Relaxed structures from a DFT study of these cases:
- trichloro(cyclopentadienyl)hafnium adsorbed on Cu2O(100) with 5.6 bridging OH per nm² (a model of copper's native oxide)
- the reaction HfCpCl3 → Hf(C5H5)Cl2* + Cl* (with one of the surface's OH pulled off it and onto the Hf, so that the unit has no bond to the surface; HfCpCl3 = trichloro(cyclopentadienyl)hafnium) on Cu2O(100) with 5.6 bridging OH per nm² (a model of copper's native oxide)
- the reaction O-H* + HfCpCl3 → O-Hf(C5H5)Cl2* + HCl (HfCpCl3 = trichloro(cyclopentadienyl)hafnium) on Cu2O(100) with 5.6 bridging OH per nm² (a model of copper's native oxide)
- the reaction O-H* + HfCpCl3 → O-HfCl3* + CpH (HfCpCl3 = trichloro(cyclopentadienyl)hafnium) on Cu2O(100) with 5.6 bridging OH per nm² (a model of copper's native oxide)

They can include metastable forms and reference structures, such as a clean host or a free molecule. Learned potentials proposed many of the starting structures, and made any amorphous part.

A slab (C5Cl3Cu64H21HfO40), relaxed in r2SCAN+rVV10 with the first 56 atoms held:
134
Lattice="11.9648 0 0 0 11.9648 0 0 0 30" pbc="T T F"
H 2.984 0.804 6.008
H 8.967 0.816 6.012
H 5.975 3.802 6.002
H 11.955 3.81 6.005
H 2.991 6.791 6.003
H 8.97 6.787 6
H -0.001 9.783 6.015
H 5.982 9.79 6.003
O 5.976 2.989 6.521
O 11.957 2.994 6.521
O 2.989 5.976 6.522
O 8.971 5.975 6.521
O 5.98 8.975 6.521
O 11.962 8.967 6.53
O 2.984 11.954 6.526
O 8.966 11.963 6.525
Cu 1.565 0.014 7.71
Cu 4.402 0.014 7.711
Cu 7.549 0.019 7.712
Cu 10.384 0.017 7.71
Cu 1.411 3.013 7.706
Cu 4.558 3.011 7.706
Cu 7.394 3.013 7.707
Cu 10.54 3.014 7.707
Cu 1.57 6.001 7.706
Cu 4.406 5.999 7.708
Cu 7.552 5.999 7.706
Cu 10.388 6.001 7.708
Cu 1.416 8.988 7.714
Cu 4.563 8.997 7.706
Cu 7.397 8.995 7.708
Cu 10.542 8.988 7.713
O 5.975 0.001 8.656
O 2.984 2.988 8.651
O 8.967 2.99 8.653
O 5.98 5.982 8.652
O 11.962 5.983 8.652
O 2.992 8.972 8.655
O 8.968 8.971 8.656
O 11.957 11.963 8.655
Cu 2.983 1.487 9.714
Cu 5.978 1.505 9.71
Cu 8.969 1.488 9.714
Cu 11.958 1.503 9.708
Cu 2.985 4.491 9.708
Cu 5.98 4.481 9.716
Cu 8.97 4.493 9.71
Cu 11.96 4.482 9.714
Cu 2.989 7.469 9.715
Cu 5.978 7.486 9.708
Cu 8.969 7.469 9.718
Cu 11.961 7.485 9.71
Cu 2.986 10.476 9.71
Cu 5.977 10.464 9.718
Cu 8.969 10.476 9.71
Cu 11.958 10.46 9.715
O 0.055 2.99 10.789
O 5.985 2.993 10.788
O 3.02 5.975 10.785
O 8.921 5.978 10.796
O 0.032 8.97 10.782
O 5.989 8.972 10.793
O 2.965 11.959 10.805
O 8.894 11.963 10.786
Cu 10.408 0.001 11.823
Cu 7.501 3.005 11.829
Cu 10.511 2.996 11.841
Cu 1.519 5.94 11.84
Cu 10.445 5.956 11.83
Cu 7.503 8.959 11.843
Cu 10.499 8.954 11.841
Cu 1.433 11.953 11.815
Cu 1.554 2.944 11.871
Cu 4.521 2.924 11.891
Cu 4.484 6.021 11.896
Cu 7.444 6.022 11.903
Cu 1.492 9.011 11.9
Cu 4.504 8.958 11.875
Cu 4.426 11.944 11.911
Cu 7.396 11.952 11.863
O 9.001 3.023 12.886
O 0.003 5.943 12.869
O 3.003 8.939 12.937
O 9.008 8.943 12.906
O 11.904 11.933 12.882
O 3.042 2.836 12.966
O 5.952 6.107 12.996
O 5.915 11.904 12.973
Cu 2.619 1.231 13.825
Cu 9.027 1.448 13.835
Cu 6.198 1.548 13.817
Cu 11.897 1.569 13.815
Cu 0.03 4.387 13.845
Cu 2.962 4.449 13.845
Cu 2.92 7.326 13.838
Cu 0.009 7.511 13.824
Cu 6.347 10.315 13.838
Cu 11.838 10.334 13.799
Cu 9.048 10.535 13.838
Cu 6.155 4.498 13.854
Cu 9.044 4.575 13.87
Cu 9.098 7.372 13.86
Cu 6.261 7.628 13.981
Cu 3.764 9.753 14.384
O 6.445 3.02 14.9
O 9.119 0.01 14.988
O 11.943 2.975 15.029
O 2.858 5.891 15.004
O 11.931 8.927 15.011
O 9.09 5.981 15.074
O 6.604 8.999 15.201
H 0.798 2.939 15.541
H 0.822 8.98 15.457
H 7.526 8.951 15.49
Cl 2.067 11.855 15.456
H 8.361 0.038 15.591
H 5.812 2.965 15.632
H 3.634 5.891 15.578
H 9.921 5.958 15.565
O 4.488 10.356 15.997
H 5.349 9.884 16.068
Cl 3.763 2.467 16.635
Hf 4.075 0.075 17.069
Cl 6.469 0.383 17.135
H 1.563 10.45 18.074
C 2.386 10.969 18.543
H 1.609 1.083 18.728
H 3.948 9.392 18.704
C 2.405 0.375 18.898
C 3.64 10.411 18.882
C 4.437 11.437 19.441
C 3.671 0.664 19.453
H 4.013 1.633 19.78
H 5.457 11.338 19.773

A slab (C5Cl3Cu64H21HfO40), relaxed in r2SCAN+rVV10 with the first 56 atoms held:
134
Lattice="11.9648 0 0 0 11.9648 0 0 0 30" pbc="T T F"
H 2.984 0.804 6.008
H 8.967 0.816 6.012
H 5.975 3.802 6.002
H 11.955 3.81 6.005
H 2.991 6.791 6.003
H 8.97 6.787 6
H -0.001 9.783 6.015
H 5.982 9.79 6.003
O 5.976 2.989 6.521
O 11.957 2.994 6.521
O 2.989 5.976 6.522
O 8.971 5.975 6.521
O 5.98 8.975 6.521
O 11.962 8.967 6.53
O 2.984 11.954 6.526
O 8.966 11.963 6.525
Cu 1.565 0.014 7.71
Cu 4.402 0.014 7.711
Cu 7.549 0.019 7.712
Cu 10.384 0.017 7.71
Cu 1.411 3.013 7.706
Cu 4.558 3.011 7.706
Cu 7.394 3.013 7.707
Cu 10.54 3.014 7.707
Cu 1.57 6.001 7.706
Cu 4.406 5.999 7.708
Cu 7.552 5.999 7.706
Cu 10.388 6.001 7.708
Cu 1.416 8.988 7.714
Cu 4.563 8.997 7.706
Cu 7.397 8.995 7.708
Cu 10.542 8.988 7.713
O 5.975 0.001 8.656
O 2.984 2.988 8.651
O 8.967 2.99 8.653
O 5.98 5.982 8.652
O 11.962 5.983 8.652
O 2.992 8.972 8.655
O 8.968 8.971 8.656
O 11.957 11.963 8.655
Cu 2.983 1.487 9.714
Cu 5.978 1.505 9.71
Cu 8.969 1.488 9.714
Cu 11.958 1.503 9.708
Cu 2.985 4.491 9.708
Cu 5.98 4.481 9.716
Cu 8.97 4.493 9.71
Cu 11.96 4.482 9.714
Cu 2.989 7.469 9.715
Cu 5.978 7.486 9.708
Cu 8.969 7.469 9.718
Cu 11.961 7.485 9.71
Cu 2.986 10.476 9.71
Cu 5.977 10.464 9.718
Cu 8.969 10.476 9.71
Cu 11.958 10.46 9.715
O 8.97 -0.001 10.792
O 6.002 2.99 10.795
O 11.95 2.993 10.785
O 2.99 5.977 10.786
O 9.035 5.976 10.795
O 5.907 8.97 10.787
O 11.953 8.971 10.792
O 2.982 11.959 10.788
Cu 4.493 2.948 11.847
Cu 1.497 2.952 11.826
Cu 4.495 5.949 11.845
Cu 7.526 5.958 11.844
Cu 7.42 8.964 11.825
Cu 10.429 8.976 11.825
Cu 10.463 0.006 11.873
Cu 7.499 2.974 11.868
Cu 10.475 2.989 11.876
Cu 1.558 6.032 11.939
Cu 10.522 5.995 11.889
Cu 1.453 8.949 11.902
Cu 4.43 8.955 11.887
Cu 1.501 11.938 11.876
Cu 4.464 11.937 11.877
Cu 7.472 11.952 11.865
O 2.986 2.93 12.892
O 6.014 5.937 12.894
O 8.919 8.962 12.877
O 5.971 11.933 12.93
O 0.004 11.961 12.936
O 8.989 2.985 12.95
O 0.047 6.092 12.979
O 2.943 8.88 12.969
Cu 2.929 4.647 13.652
Cu 2.97 1.353 13.845
Cu 6.095 4.349 13.824
Cu 3.289 7.285 13.847
Cu 8.918 7.393 13.848
Cu 6.094 7.535 13.824
Cu 8.889 10.537 13.837
Cu 8.915 1.408 13.889
Cu 5.979 1.544 13.874
Cu 0.057 1.579 13.866
Cu 0.135 4.512 13.9
Cu 8.937 4.554 13.895
Cu 11.642 7.647 13.896
Cu 6.018 10.356 13.873
Cu 11.678 10.428 13.896
Cu 2.994 10.463 13.892
O 0.054 3.039 14.988
O 6.012 2.972 15.045
H 4.629 5.565 14.964
O 11.258 9.052 15.048
O 2.901 11.901 15.035
O 8.788 11.939 15.043
O 3.69 5.832 15.052
O 8.83 5.987 15.053
O 6.093 8.927 15.056
H 5.163 2.998 15.519
H 6.954 8.956 15.496
H 0.805 3.012 15.6
H 9.591 5.998 15.647
H 3.65 11.922 15.641
H 9.546 11.92 15.64
H 11.893 8.991 15.776
Cl 1.929 7.805 16.252
Cl 3.053 3.269 16.468
H 6.033 5.233 16.969
H 5.19 7.788 16.985
Hf 2.897 5.684 17.052
C 5.319 5.667 17.658
C 4.893 7.015 17.681
Cl 0.799 5.203 18.052
C 4.63 4.97 18.682
C 3.938 7.151 18.718
H 4.716 3.918 18.898
H 3.398 8.052 18.963
C 3.779 5.888 19.34
H 3.101 5.659 20.146

A slab (C5Cl3Cu64H21HfO40), relaxed in r2SCAN+rVV10 with the first 56 atoms held:
134
Lattice="11.9648 0 0 0 11.9648 0 0 0 30" pbc="T T F"
H 2.984 0.804 6.008
H 8.967 0.816 6.012
H 5.975 3.802 6.002
H 11.955 3.81 6.005
H 2.991 6.791 6.003
H 8.97 6.787 6
H -0.001 9.783 6.015
H 5.982 9.79 6.003
O 5.976 2.989 6.521
O 11.957 2.994 6.521
O 2.989 5.976 6.522
O 8.971 5.975 6.521
O 5.98 8.975 6.521
O 11.962 8.967 6.53
O 2.984 11.954 6.526
O 8.966 11.963 6.525
Cu 1.565 0.014 7.71
Cu 4.402 0.014 7.711
Cu 7.549 0.019 7.712
Cu 10.384 0.017 7.71
Cu 1.411 3.013 7.706
Cu 4.558 3.011 7.706
Cu 7.394 3.013 7.707
Cu 10.54 3.014 7.707
Cu 1.57 6.001 7.706
Cu 4.406 5.999 7.708
Cu 7.552 5.999 7.706
Cu 10.388 6.001 7.708
Cu 1.416 8.988 7.714
Cu 4.563 8.997 7.706
Cu 7.397 8.995 7.708
Cu 10.542 8.988 7.713
O 5.975 0.001 8.656
O 2.984 2.988 8.651
O 8.967 2.99 8.653
O 5.98 5.982 8.652
O 11.962 5.983 8.652
O 2.992 8.972 8.655
O 8.968 8.971 8.656
O 11.957 11.963 8.655
Cu 2.983 1.487 9.714
Cu 5.978 1.505 9.71
Cu 8.969 1.488 9.714
Cu 11.958 1.503 9.708
Cu 2.985 4.491 9.708
Cu 5.98 4.481 9.716
Cu 8.97 4.493 9.71
Cu 11.96 4.482 9.714
Cu 2.989 7.469 9.715
Cu 5.978 7.486 9.708
Cu 8.969 7.469 9.718
Cu 11.961 7.485 9.71
Cu 2.986 10.476 9.71
Cu 5.977 10.464 9.718
Cu 8.969 10.476 9.71
Cu 11.958 10.46 9.715
O 2.979 0.001 10.788
O 5.904 2.991 10.788
O 11.954 2.989 10.788
O 2.981 5.977 10.785
O 9.031 5.98 10.795
O 6.006 8.971 10.793
O 11.962 8.966 10.791
O 8.968 11.961 10.792
Cu 7.418 2.992 11.824
Cu 10.429 2.976 11.821
Cu 4.486 6.007 11.843
Cu 7.52 5.996 11.841
Cu 1.51 9.005 11.833
Cu 4.499 9.01 11.85
Cu 1.497 0.017 11.876
Cu 4.46 0.019 11.876
Cu 7.47 0.004 11.863
Cu 1.451 3.007 11.902
Cu 4.427 3.003 11.887
Cu 1.544 5.913 11.934
Cu 10.517 5.957 11.89
Cu 7.505 8.982 11.864
Cu 10.483 8.965 11.876
Cu 10.46 11.948 11.873
O 5.968 0.025 12.927
O 8.919 2.991 12.873
O 6.006 6.021 12.89
O 2.997 9.033 12.901
O 8.996 8.971 12.947
O 0.001 11.953 12.937
O 2.94 3.083 12.971
O 0.039 5.854 12.983
Cu 2.88 7.299 13.632
Cu 8.886 1.418 13.835
Cu 6.087 4.423 13.82
Cu 8.91 4.56 13.844
Cu 3.285 4.681 13.847
Cu 6.111 7.607 13.819
Cu 2.967 10.612 13.848
Cu 2.989 1.501 13.895
Cu 11.675 1.522 13.897
Cu 6.012 1.601 13.871
Cu 11.633 4.299 13.899
Cu 0.151 7.434 13.902
Cu 8.932 7.402 13.891
Cu 0.071 10.372 13.868
Cu 5.994 10.414 13.872
Cu 8.915 10.548 13.886
H 4.62 6.432 14.936
O 8.786 0.016 15.041
O 2.891 0.064 15.037
O 8.817 5.968 15.047
O 3.689 6.142 15.041
O 0.083 8.91 14.988
O 6.04 8.985 15.04
O 11.248 2.893 15.051
O 6.083 3.031 15.052
H 6.94 3.003 15.499
H 5.197 8.958 15.523
H 3.637 0.041 15.648
H 9.545 0.037 15.637
H 9.575 5.956 15.646
H 0.838 8.94 15.596
H 11.88 2.955 15.781
Cl 1.899 4.2 16.235
Cl 3.093 8.709 16.467
H 6.071 6.605 16.901
H 5.115 4.094 16.99
Hf 2.916 6.296 17.044
C 5.348 6.221 17.611
C 4.862 4.895 17.673
Cl 0.834 6.802 18.069
C 4.708 6.972 18.628
C 3.92 4.826 18.728
H 4.846 8.024 18.818
H 3.343 3.957 19.003
C 3.828 6.109 19.322
H 3.176 6.388 20.134

A slab (C5Cl3Cu64H21HfO40), relaxed in r2SCAN+rVV10 with the first 56 atoms held:
134
Lattice="11.9648 0 0 0 11.9648 0 0 0 30" pbc="T T F"
H 2.984 0.804 6.008
H 8.967 0.816 6.012
H 5.975 3.802 6.002
H 11.955 3.81 6.005
H 2.991 6.791 6.003
H 8.97 6.787 6
H -0.001 9.783 6.015
H 5.982 9.79 6.003
O 5.976 2.989 6.521
O 11.957 2.994 6.521
O 2.989 5.976 6.522
O 8.971 5.975 6.521
O 5.98 8.975 6.521
O 11.962 8.967 6.53
O 2.984 11.954 6.526
O 8.966 11.963 6.525
Cu 1.565 0.014 7.71
Cu 4.402 0.014 7.711
Cu 7.549 0.019 7.712
Cu 10.384 0.017 7.71
Cu 1.411 3.013 7.706
Cu 4.558 3.011 7.706
Cu 7.394 3.013 7.707
Cu 10.54 3.014 7.707
Cu 1.57 6.001 7.706
Cu 4.406 5.999 7.708
Cu 7.552 5.999 7.706
Cu 10.388 6.001 7.708
Cu 1.416 8.988 7.714
Cu 4.563 8.997 7.706
Cu 7.397 8.995 7.708
Cu 10.542 8.988 7.713
O 5.975 0.001 8.656
O 2.984 2.988 8.651
O 8.967 2.99 8.653
O 5.98 5.982 8.652
O 11.962 5.983 8.652
O 2.992 8.972 8.655
O 8.968 8.971 8.656
O 11.957 11.963 8.655
Cu 2.983 1.487 9.714
Cu 5.978 1.505 9.71
Cu 8.969 1.488 9.714
Cu 11.958 1.503 9.708
Cu 2.985 4.491 9.708
Cu 5.98 4.481 9.716
Cu 8.97 4.493 9.71
Cu 11.96 4.482 9.714
Cu 2.989 7.469 9.715
Cu 5.978 7.486 9.708
Cu 8.969 7.469 9.718
Cu 11.961 7.485 9.71
Cu 2.986 10.476 9.71
Cu 5.977 10.464 9.718
Cu 8.969 10.476 9.71
Cu 11.958 10.46 9.715
O 5.944 2.99 10.79
O 11.941 2.99 10.785
O 3.019 5.977 10.788
O 9.063 5.978 10.795
O 5.947 8.971 10.789
O 11.943 8.969 10.789
O 2.989 11.962 10.786
O 8.959 11.962 10.796
Cu 7.45 2.985 11.84
Cu 10.434 2.99 11.84
Cu 7.559 5.976 11.848
Cu 7.452 8.97 11.84
Cu 10.436 8.964 11.844
Cu 1.457 2.996 11.87
Cu 4.451 2.977 11.864
Cu 4.522 5.975 11.851
Cu 10.563 5.976 11.88
Cu 1.46 8.958 11.872
Cu 4.454 8.977 11.864
Cu 1.51 11.96 11.874
Cu 4.464 11.96 11.885
Cu 7.463 11.96 11.875
Cu 10.462 11.96 11.864
Cu 1.611 5.975 11.969
O 2.952 3.031 12.925
O 8.938 2.994 12.912
O 6.045 5.976 12.895
O 2.956 8.922 12.926
O 8.939 8.959 12.914
O 0.01 11.959 12.924
O 5.962 11.96 12.948
O 0.089 5.974 12.986
Cu 2.997 1.441 13.85
Cu 6.121 4.396 13.841
Cu 3.272 4.641 13.795
Cu 3.271 7.311 13.793
Cu 6.124 7.557 13.838
Cu 2.997 10.512 13.849
Cu 8.915 1.409 13.852
Cu 6.016 1.579 13.882
Cu 11.746 1.554 13.865
Cu 11.72 4.395 13.867
Cu 8.969 4.565 13.878
Cu 8.971 7.388 13.879
Cu 11.728 7.554 13.868
Cu 6.018 10.376 13.881
Cu 11.755 10.399 13.866
Cu 8.918 10.544 13.853
O 11.422 2.966 15.002
O 11.441 8.985 15.003
O 2.926 11.959 14.991
O 8.828 11.959 15.047
O 6.1 3.009 15.068
O 3.722 5.977 15.144
O 8.914 5.976 15.078
O 6.103 8.945 15.064
H 4.692 5.981 15.217
H 6.959 2.97 15.511
H 6.96 8.986 15.509
H 9.708 5.975 15.63
H 3.675 11.959 15.599
H 9.618 11.96 15.601
H 0.147 3.021 15.683
H 0.171 8.931 15.68
Cl 2.286 3.622 16.272
Cl 2.314 8.351 16.283
Hf 2.555 5.984 16.956
Cl 0.211 5.993 17.436
H 5.395 7.227 17.414
H 5.269 4.529 17.466
C 4.655 5.213 18.037
C 4.718 6.625 18.006
C 3.687 7.127 18.836
C 3.584 4.842 18.886
H 3.453 8.168 18.99
H 3.256 3.834 19.082
C 2.985 6.025 19.38
H 2.127 6.078 20.031

A slab (C5Cl3Cu64H21HfO40), relaxed in r2SCAN+rVV10 with the first 56 atoms held:
134
Lattice="11.9648 0 0 0 11.9648 0 0 0 30" pbc="T T F"
H 2.984 0.804 6.008
H 8.967 0.816 6.012
H 5.975 3.802 6.002
H 11.955 3.81 6.005
H 2.991 6.791 6.003
H 8.97 6.787 6
H -0.001 9.783 6.015
H 5.982 9.79 6.003
O 5.976 2.989 6.521
O 11.957 2.994 6.521
O 2.989 5.976 6.522
O 8.971 5.975 6.521
O 5.98 8.975 6.521
O 11.962 8.967 6.53
O 2.984 11.954 6.526
O 8.966 11.963 6.525
Cu 1.565 0.014 7.71
Cu 4.402 0.014 7.711
Cu 7.549 0.019 7.712
Cu 10.384 0.017 7.71
Cu 1.411 3.013 7.706
Cu 4.558 3.011 7.706
Cu 7.394 3.013 7.707
Cu 10.54 3.014 7.707
Cu 1.57 6.001 7.706
Cu 4.406 5.999 7.708
Cu 7.552 5.999 7.706
Cu 10.388 6.001 7.708
Cu 1.416 8.988 7.714
Cu 4.563 8.997 7.706
Cu 7.397 8.995 7.708
Cu 10.542 8.988 7.713
O 5.975 0.001 8.656
O 2.984 2.988 8.651
O 8.967 2.99 8.653
O 5.98 5.982 8.652
O 11.962 5.983 8.652
O 2.992 8.972 8.655
O 8.968 8.971 8.656
O 11.957 11.963 8.655
Cu 2.983 1.487 9.714
Cu 5.978 1.505 9.71
Cu 8.969 1.488 9.714
Cu 11.958 1.503 9.708
Cu 2.985 4.491 9.708
Cu 5.98 4.481 9.716
Cu 8.97 4.493 9.71
Cu 11.96 4.482 9.714
Cu 2.989 7.469 9.715
Cu 5.978 7.486 9.708
Cu 8.969 7.469 9.718
Cu 11.961 7.485 9.71
Cu 2.986 10.476 9.71
Cu 5.977 10.464 9.718
Cu 8.969 10.476 9.71
Cu 11.958 10.46 9.715
O 0.009 2.992 10.783
O 6.039 2.991 10.794
O 2.949 5.976 10.795
O 8.991 5.976 10.787
O 0.002 8.971 10.793
O 5.998 8.971 10.781
O 2.914 11.962 10.788
O 8.953 11.96 10.802
Cu 1.521 2.995 11.831
Cu 4.532 2.989 11.847
Cu 4.466 5.957 11.841
Cu 7.492 5.957 11.849
Cu 1.512 8.955 11.846
Cu 4.501 8.958 11.839
Cu 4.426 11.959 11.827
Cu 7.419 11.956 11.809
Cu 10.51 2.943 11.888
Cu 7.541 2.954 11.87
Cu 1.466 6.018 11.894
Cu 10.46 6.022 11.89
Cu 7.455 9.012 11.896
Cu 10.477 8.964 11.869
Cu 10.413 11.949 11.91
Cu 1.417 11.958 11.866
O 3.021 3 12.891
O 5.981 5.965 12.893
O 3.015 8.938 12.915
O 8.967 8.955 12.921
O 5.928 11.928 12.878
O 9.031 2.868 12.963
O 11.933 6.105 12.977
O 11.901 11.914 12.972
Cu 8.632 1.252 13.809
Cu 3.037 1.429 13.848
Cu 0.191 1.554 13.83
Cu 5.921 1.571 13.803
Cu 0.155 4.501 13.847
Cu 8.902 7.352 13.832
Cu 0.348 10.313 13.826
Cu 5.84 10.341 13.815
Cu 3.042 10.532 13.849
Cu 6.035 4.399 13.857
Cu 8.956 4.474 13.856
Cu 3.037 4.561 13.86
Cu 3.105 7.363 13.866
Cu 5.941 7.53 13.859
Cu 0.258 7.623 13.971
Cu 9.726 9.798 14.354
O 0.426 3.029 14.907
O 5.991 2.974 15.027
O 8.958 5.926 15.001
O 5.911 8.949 15.047
O 3.104 11.962 15.016
O 3.098 5.963 15.073
O 0.603 8.996 15.188
Cl 8.044 11.857 15.399
H 6.82 2.905 15.52
H 3.938 5.908 15.547
H 1.525 8.942 15.475
H 5.082 8.942 15.54
H 2.33 0.034 15.599
H 11.748 2.992 15.632
H 8.17 5.92 15.557
H 11.322 9.905 16.044
O 10.476 10.399 15.954
Cl 9.688 2.471 16.647
Hf 10.021 0.08 17.058
Cl 0.446 0.406 17.193
H 7.743 10.101 17.898
C 8.419 10.751 18.434
H 7.309 0.716 18.492
C 8.191 0.149 18.746
H 10.197 9.453 18.758
C 9.715 10.411 18.883
C 9.344 0.65 19.391
C 10.29 11.565 19.471
H 9.497 1.667 19.716
H 11.283 11.637 19.882

A slab (C5Cl3Cu64H21HfO40), relaxed in r2SCAN+rVV10 with the first 56 atoms held:
134
Lattice="11.9648 0 0 0 11.9648 0 0 0 30" pbc="T T F"
H 2.984 0.804 6.008
H 8.967 0.816 6.012
H 5.975 3.802 6.002
H 11.955 3.81 6.005
H 2.991 6.791 6.003
H 8.97 6.787 6
H -0.001 9.783 6.015
H 5.982 9.79 6.003
O 5.976 2.989 6.521
O 11.957 2.994 6.521
O 2.989 5.976 6.522
O 8.971 5.975 6.521
O 5.98 8.975 6.521
O 11.962 8.967 6.53
O 2.984 11.954 6.526
O 8.966 11.963 6.525
Cu 1.565 0.014 7.71
Cu 4.402 0.014 7.711
Cu 7.549 0.019 7.712
Cu 10.384 0.017 7.71
Cu 1.411 3.013 7.706
Cu 4.558 3.011 7.706
Cu 7.394 3.013 7.707
Cu 10.54 3.014 7.707
Cu 1.57 6.001 7.706
Cu 4.406 5.999 7.708
Cu 7.552 5.999 7.706
Cu 10.388 6.001 7.708
Cu 1.416 8.988 7.714
Cu 4.563 8.997 7.706
Cu 7.397 8.995 7.708
Cu 10.542 8.988 7.713
O 5.975 0.001 8.656
O 2.984 2.988 8.651
O 8.967 2.99 8.653
O 5.98 5.982 8.652
O 11.962 5.983 8.652
O 2.992 8.972 8.655
O 8.968 8.971 8.656
O 11.957 11.963 8.655
Cu 2.983 1.487 9.714
Cu 5.978 1.505 9.71
Cu 8.969 1.488 9.714
Cu 11.958 1.503 9.708
Cu 2.985 4.491 9.708
Cu 5.98 4.481 9.716
Cu 8.97 4.493 9.71
Cu 11.96 4.482 9.714
Cu 2.989 7.469 9.715
Cu 5.978 7.486 9.708
Cu 8.969 7.469 9.718
Cu 11.961 7.485 9.71
Cu 2.986 10.476 9.71
Cu 5.977 10.464 9.718
Cu 8.969 10.476 9.71
Cu 11.958 10.46 9.715
O 8.97 -0.001 10.792
O 5.999 2.99 10.795
O 11.953 2.993 10.785
O 2.99 5.977 10.786
O 9.035 5.976 10.795
O 5.906 8.97 10.787
O 11.953 8.971 10.792
O 2.985 11.959 10.788
Cu 4.49 2.946 11.848
Cu 1.499 2.951 11.828
Cu 4.495 5.947 11.845
Cu 7.526 5.955 11.844
Cu 7.419 8.963 11.824
Cu 10.429 8.977 11.825
Cu 10.464 0.004 11.872
Cu 7.496 2.974 11.867
Cu 10.475 2.989 11.873
Cu 1.558 6.035 11.939
Cu 10.523 5.996 11.888
Cu 1.454 8.948 11.9
Cu 4.43 8.954 11.887
Cu 1.504 11.937 11.877
Cu 4.466 11.939 11.877
Cu 7.473 11.953 11.865
O 2.985 2.928 12.897
O 8.989 2.984 12.946
O 6.014 5.931 12.894
O 8.918 8.962 12.875
O 5.972 11.934 12.931
O 0.005 11.959 12.935
O 0.047 6.096 12.979
O 2.942 8.877 12.969
Cu 2.919 4.649 13.654
Cu 2.974 1.35 13.848
Cu 6.092 4.346 13.827
Cu 3.292 7.28 13.844
Cu 8.919 7.393 13.845
Cu 6.094 7.53 13.822
Cu 8.89 10.537 13.836
Cu 8.917 1.408 13.886
Cu 5.975 1.544 13.877
Cu 0.053 1.578 13.863
Cu 0.132 4.514 13.897
Cu 8.939 4.553 13.893
Cu 11.638 7.649 13.896
Cu 6.014 10.355 13.871
Cu 11.677 10.426 13.897
Cu 2.998 10.459 13.893
O 0.048 3.039 14.983
H 4.628 5.558 14.968
O 2.909 11.897 15.037
O 8.79 11.94 15.042
O 6.003 2.971 15.051
O 3.69 5.83 15.054
O 8.834 5.986 15.05
O 6.092 8.923 15.052
O 11.253 9.053 15.05
H 5.152 2.997 15.52
H 6.953 8.955 15.491
H 0.799 3.013 15.596
H 9.597 5.997 15.642
H 3.661 11.917 15.64
H 9.55 11.92 15.636
H 11.888 8.99 15.778
Cl 1.93 7.812 16.24
Cl 3.037 3.267 16.467
H 6.004 5.169 17.006
Hf 2.881 5.684 17.045
H 5.217 7.743 16.971
C 5.294 5.63 17.681
C 4.897 6.987 17.676
Cl 0.769 5.207 18.02
C 4.577 4.966 18.707
C 3.933 7.16 18.699
H 4.637 3.915 18.941
H 3.41 8.077 18.923
C 3.738 5.912 19.339
H 3.046 5.711 20.142
